Relaxed surfaces of GaAl3O6 (R-3)

Miller indices refer to the conventional cell with roughly a = 4.8 Å, c = 26.2 Å. A slab's termination, or an adsorbate's site, needn't be the most stable one. Unless it was free, the lattice is the bulk crystal's, which may come from another functional.

A (11-20) slab (30 Al, 10 Ga and 60 O atoms), relaxed in r2SCAN:
100
Lattice="8.3415 0 0 2.7805 8.7443 0 0 0 25.4922" pbc="T T F"
O 5.383 7.792 6.899
O 8.465 3.179 7.039
O 3.025 3.304 7.23
O 8.459 7.499 7.232
O 5.536 3.416 7.268
O 2.543 7.553 7.284
Ga 6.753 7.103 7.806
Ga 4.237 2.027 7.919
Al 1.498 2.645 7.922
Al 7.151 3.886 7.907
Al 4.062 8.3 7.897
Al 6.917 0.011 7.972
Al 4.265 4.51 8.039
Al 9.664 6.316 8.041
O 8.436 0.954 8.498
O 2.604 1.14 8.57
O 8.262 5.303 8.616
O 5.668 5.569 8.584
O 5.608 1.035 8.752
O 2.782 5.403 8.804
O 4.23 3.317 9.522
O 9.642 7.604 9.485
O 7.071 3.229 9.626
O 1.325 3.273 9.638
O 4.311 7.666 9.602
O 6.81 7.7 9.65
Ga 8.358 1.821 10.234
Al 2.765 0.269 10.257
Al 8.346 4.564 10.335
Al 5.591 6.306 10.298
Al 5.59 2.454 10.392
Al 2.789 4.144 10.37
Ga 2.796 6.83 10.386
Al 8.304 8.494 10.366
O 4.291 1.095 10.984
O 6.784 1.058 11.067
O 4.093 5.445 11.072
O 9.839 5.428 11.099
O 6.949 5.436 11.216
O 1.435 1.079 11.262
O 8.34 3.305 11.842
O 5.52 7.671 11.789
O 2.885 3.297 12.018
O 5.472 3.297 12.021
O 8.495 7.663 12.008
O 2.665 7.661 12.092
Ga 4.179 1.891 12.748
Al 1.378 2.47 12.721
Al 6.956 4.147 12.739
Ga 6.943 6.853 12.744
Al 4.18 8.515 12.739
Al 6.942 0.229 12.754
Al 4.166 4.597 12.753
Al 9.744 6.274 12.772
O 8.457 1.083 13.4
O 2.628 1.081 13.484
O 5.65 5.447 13.472
O 8.238 5.447 13.475
O 5.602 1.074 13.703
O 2.782 5.439 13.65
O 9.687 7.666 14.23
O 4.173 3.308 14.276
O 1.283 3.316 14.394
O 7.029 3.299 14.42
O 4.338 7.686 14.425
O 6.831 7.65 14.508
Al 2.818 0.251 15.126
Ga 8.326 1.914 15.106
Al 8.333 4.6 15.123
Al 5.532 6.29 15.101
Al 5.531 2.439 15.194
Al 2.776 4.18 15.157
Al 8.357 8.475 15.235
Ga 2.765 6.924 15.258
O 4.312 1.044 15.842
O 6.811 1.078 15.89
O 4.051 5.515 15.866
O 9.797 5.472 15.854
O 1.481 1.14 16.007
O 6.892 5.428 15.97
O 8.34 3.341 16.688
O 5.514 7.71 16.74
O 5.454 3.176 16.908
O 2.86 3.441 16.877
O 8.518 7.604 16.922
O 2.686 7.791 16.995
Al 1.458 2.429 17.451
Al 6.857 4.234 17.453
Al 4.205 8.733 17.52
Al 7.06 0.444 17.595
Al 3.971 4.858 17.585
Al 9.624 6.099 17.57
Ga 6.885 6.718 17.574
Ga 4.369 1.641 17.686
O 8.579 1.191 18.209
O 5.586 5.328 18.224
O 2.663 1.245 18.26
O 8.097 5.44 18.262
O 2.657 5.565 18.453
O 5.739 0.952 18.594

A (11-20) slab (48 Al, 16 Ga and 96 O atoms), relaxed in r2SCAN with the first 52 atoms held:
160
Lattice="8.3415 0 0 2.7805 8.7443 0 0 0 32.7162" pbc="T T F"
O 8.454 1.082 13.428
O 2.62 1.082 13.512
O 5.657 5.441 13.499
O 8.25 5.441 13.491
O 5.609 1.082 13.706
O 2.776 5.441 13.657
O 4.175 3.303 14.243
O 9.684 7.663 14.194
O 1.294 3.303 14.401
O 7.043 3.303 14.41
O 4.331 7.663 14.389
O 6.839 7.663 14.472
Al 2.781 0.23 15.154
Ga 8.342 1.893 15.154
Al 5.561 2.463 15.154
Al 2.781 4.15 15.154
Al 8.342 4.594 15.154
Al 5.561 6.282 15.154
Ga 2.781 6.851 15.154
Al 8.342 8.514 15.154
O 4.283 1.082 15.836
O 6.791 1.082 15.92
O 4.079 5.441 15.899
O 9.828 5.441 15.907
O 1.438 1.082 16.114
O 6.947 5.441 16.065
O 5.513 7.663 16.602
O 8.346 3.303 16.651
O 2.872 3.303 16.818
O 5.465 3.303 16.809
O 8.502 7.663 16.797
O 2.668 7.663 16.88
Al 6.951 0.23 17.562
Ga 4.171 1.893 17.562
Al 1.39 2.463 17.562
Al 6.951 4.15 17.562
Al 4.171 4.594 17.562
Al 9.732 6.282 17.562
Ga 6.951 6.851 17.562
Al 4.171 8.514 17.562
O 8.454 1.082 18.244
O 2.62 1.082 18.328
O 5.657 5.441 18.315
O 8.25 5.441 18.307
O 5.609 1.082 18.522
O 2.776 5.441 18.473
O 9.684 7.663 19.01
O 4.175 3.303 19.059
O 1.294 3.303 19.217
O 7.043 3.303 19.226
O 4.331 7.663 19.205
O 6.839 7.663 19.288
O 5.381 7.793 6.896
O 8.467 3.179 7.04
O 3.026 3.306 7.234
O 8.458 7.499 7.232
O 5.537 3.416 7.272
O 2.541 7.553 7.283
Ga 6.75 7.106 7.804
Ga 4.238 2.028 7.923
Al 1.5 2.646 7.923
Al 7.153 3.885 7.908
Al 4.061 8.301 7.896
Al 6.916 0.011 7.973
Al 4.266 4.511 8.043
Al 9.662 6.316 8.041
O 8.436 0.953 8.5
O 2.604 1.141 8.573
O 8.263 5.301 8.618
O 5.667 5.571 8.587
O 5.608 1.034 8.755
O 2.783 5.405 8.808
O 4.231 3.317 9.527
O 9.641 7.604 9.483
O 7.072 3.23 9.628
O 1.326 3.271 9.639
O 4.311 7.667 9.599
O 6.809 7.702 9.647
Ga 8.361 1.822 10.237
Al 2.763 0.268 10.259
Al 8.345 4.562 10.336
Al 5.593 6.308 10.3
Al 5.592 2.458 10.398
Al 2.788 4.142 10.375
Ga 2.798 6.83 10.38
Al 8.302 8.494 10.363
O 4.289 1.096 10.99
O 6.785 1.06 11.069
O 4.095 5.446 11.078
O 9.838 5.427 11.098
O 6.95 5.437 11.224
O 1.435 1.078 11.272
O 8.343 3.303 11.843
O 5.519 7.671 11.781
O 2.879 3.297 12.021
O 5.477 3.3 12.022
O 8.489 7.662 11.998
O 2.667 7.665 12.079
Al 6.955 0.228 12.744
Al 1.37 2.468 12.737
Al 6.967 4.148 12.748
Ga 6.934 6.85 12.745
Al 4.184 8.512 12.738
Ga 4.162 1.89 12.751
Al 4.18 4.595 12.755
Al 9.725 6.28 12.755
Al 2.768 0.232 19.978
Ga 8.359 1.894 19.971
Al 5.568 2.464 19.961
Al 2.771 4.149 19.961
Al 8.326 4.596 19.968
Al 5.581 6.277 19.98
Ga 2.789 6.854 19.965
Al 8.338 8.516 19.972
O 4.284 1.08 20.637
O 6.804 1.083 20.718
O 4.072 5.447 20.695
O 9.816 5.444 20.695
O 1.432 1.073 20.935
O 6.95 5.441 20.874
O 5.517 7.666 21.444
O 8.342 3.307 21.492
O 2.856 3.299 21.638
O 5.455 3.317 21.618
O 8.507 7.684 21.647
O 2.662 7.649 21.726
Ga 4.153 1.915 22.336
Al 4.163 4.602 22.341
Al 9.701 6.286 22.318
Al 6.991 0.25 22.353
Al 1.359 2.436 22.417
Al 6.948 4.182 22.38
Ga 6.932 6.922 22.479
Al 4.188 8.477 22.457
O 8.484 1.042 23.069
O 2.64 1.077 23.117
O 5.625 5.473 23.077
O 8.221 5.514 23.089
O 5.652 1.14 23.233
O 2.72 5.427 23.189
O 4.169 3.34 23.908
O 9.685 7.711 23.961
O 1.284 3.174 24.13
O 7.03 3.443 24.099
O 4.347 7.603 24.143
O 6.857 7.791 24.216
Al 5.63 2.429 24.675
Al 2.686 4.234 24.673
Al 8.376 8.733 24.743
Al 2.89 0.444 24.82
Al 8.14 4.86 24.808
Al 5.452 6.099 24.793
Ga 2.713 6.716 24.793
Ga 8.543 1.638 24.912
O 4.41 1.191 25.433
O 9.756 5.328 25.444
O 6.835 1.246 25.485
O 3.925 5.438 25.482
O 6.826 5.566 25.676
O 1.571 0.951 25.82
